Relaxed structures: AgTaO3/La0.5Y0.5ScO3 on PbTiO3(001)

Each layer is strained to the substrate's lattice, and an alloy is one ordered cell. In a superlattice, the layers' middles were held while the interfaces relaxed.

Bulk La0.5Y0.5ScO3, strained in its (001) plane, started from a⁻a⁻c⁺ tilts (La0.5Y0.5ScO3), relaxed in r2SCAN:
{"group": "P2_1/m", "cell": {"a": 5.564, "b": 8.134, "c": 5.564, "beta": 90.0}, "sites": [["La", "2e", 0.4898, 0.25, 0.045], ["O", "2e", 0.0957, 0.75, 0.0533], ["O", "2e", 0.3756, 0.75, 0.5251], ["O", "4f", 0.196, 0.0661, 0.3051], ["O", "4f", 0.2983, 0.0549, 0.7979], ["Sc", "2a", 0, 0, 0], ["Sc", "2d", 0.5, 0, 0.5], ["Y", "2e", 0.0187, 0.25, 0.5501]]}

Bulk La0.5Y0.5ScO3, strained in its (001) plane, started from a⁻a⁻c⁻ tilts (La0.5Y0.5ScO3), relaxed in r2SCAN:
{"group": "Pmma", "cell": {"a": 8.205, "b": 5.564, "c": 5.564}, "sites": [["La", "2e", 0.25, 0, 0.4838], ["O", "2e", 0.25, 0, 0.8958], ["O", "2f", 0.25, 0.5, 0.6329], ["O", "8l", 0.0704, 0.2553, 0.2459], ["Sc", "2a", 0, 0, 0], ["Sc", "2d", 0, 0.5, 0.5], ["Y", "2f", 0.25, 0.5, 0.0331]]}

A superlattice of the two layers (11 Ag, 7 La, 72 O, 13 Sc, 11 Ta and 6 Y atoms), relaxed in r2SCAN:
120
Lattice="5.564 0 0 0 5.564 0 0 0.3503 48.0218" pbc="T T T"
Sc 2.817 2.79 0.023
O 3.891 0.953 0.136
O 4.579 3.82 0.125
Ta 5.545 5.544 0.05
O 0.398 0.063 1.934
Ag 0.033 2.755 1.933
O 2.408 2.838 2.018
Ag 2.796 5.55 1.968
O 4.361 1.603 3.681
O 4.06 4.389 3.682
Ta 2.816 2.789 3.892
Ta 0.029 5.573 3.965
O 1.562 1.297 4.175
O 1.264 4.103 4.179
Ag 2.789 0.083 5.894
O 5.24 0.105 5.887
O 3.11 2.887 5.9
Ag 5.561 2.864 5.882
O 1.233 1.675 7.628
O 1.549 4.457 7.628
Ta 0 0.127 7.85
Ta 2.782 2.909 7.85
O 4.015 1.362 8.071
O 4.331 4.144 8.071
O 0.314 0.159 9.812
Ag 2.776 0.159 9.812
Ag 0.006 2.941 9.812
O 2.468 2.941 9.812
O 4.331 1.738 11.553
O 4.015 4.52 11.553
Ta 0 0.191 11.775
Ta 2.782 2.973 11.775
O 1.549 1.426 11.996
O 1.233 4.208 11.996
Ag 2.788 0.223 13.737
O 5.25 0.223 13.737
O 3.096 3.005 13.737
Ag 5.558 3.005 13.737
O 1.236 1.803 15.438
O 1.545 4.589 15.484
Ta 5.563 0.218 15.692
Ta 2.768 2.996 15.688
O 4.031 1.516 15.914
O 4.313 4.296 15.937
Ag 2.777 0.247 17.603
O 0.33 0.374 17.648
Ag 0.012 3.006 17.639
O 2.426 3.047 17.647
O 4.356 4.295 19.271
O 3.966 1.47 19.458
Ta 5.547 0.36 19.615
Ta 2.812 3.181 19.603
O 1.28 1.796 19.938
O 1.607 4.675 19.853
O 3.173 3.098 21.506
O 5.191 5.666 21.513
La 2.733 0.549 21.736
Ag 5.524 3.199 21.867
O 1.214 1.904 23.189
O 1.835 4.883 23.42
Sc 0.044 0.256 23.675
Sc 2.759 3.107 23.686
O 3.939 1.434 23.965
O 4.468 4.197 24.273
O 0.511 0.612 25.688
Y 5.476 2.823 25.714
O 2.109 3.218 25.693
La 2.851 5.66 25.658
O 4.492 4.196 27.21
O 3.924 1.476 27.256
Sc 0.005 0.334 27.71
Sc 2.794 3.124 27.712
O 1.669 4.78 28.148
O 1.096 2.038 28.234
La 2.728 0.597 29.729
O 3.476 2.984 29.739
Y 0.102 3.407 29.718
O 5.032 5.615 29.737
O 1.09 2.048 31.217
O 1.66 4.79 31.308
Sc 0 0.35 31.754
Sc 2.782 3.132 31.754
O 3.904 1.475 32.201
O 4.474 4.217 32.292
O 0.533 0.647 33.788
Y 5.46 2.853 33.788
O 2.09 3.272 33.788
La 2.839 5.664 33.788
O 4.474 4.217 35.284
O 3.904 1.475 35.375
Sc 0 0.35 35.821
Sc 2.782 3.132 35.821
O 1.66 4.79 36.268
O 1.09 2.048 36.359
La 2.725 0.601 37.855
O 3.474 2.992 37.855
Y 0.104 3.411 37.855
O 5.031 5.618 37.855
O 1.088 2.047 39.349
O 1.657 4.791 39.447
Sc 5.558 0.352 39.881
Sc 2.78 3.13 39.882
O 3.901 1.475 40.336
O 4.468 4.219 40.434
O 0.52 0.649 41.917
Y 5.453 2.855 41.924
O 2.083 3.261 41.91
La 2.829 5.654 41.915
O 4.471 4.2 43.449
O 3.877 1.45 43.524
Sc 0.002 0.349 43.931
Sc 2.751 3.118 43.943
O 1.658 4.797 44.343
O 1.061 2.049 44.482
La 2.733 0.568 45.949
O 3.403 2.991 45.959
Y 0.042 3.398 45.995
O 5.086 5.662 45.997
O 1.098 1.862 47.457
O 1.524 4.676 47.476
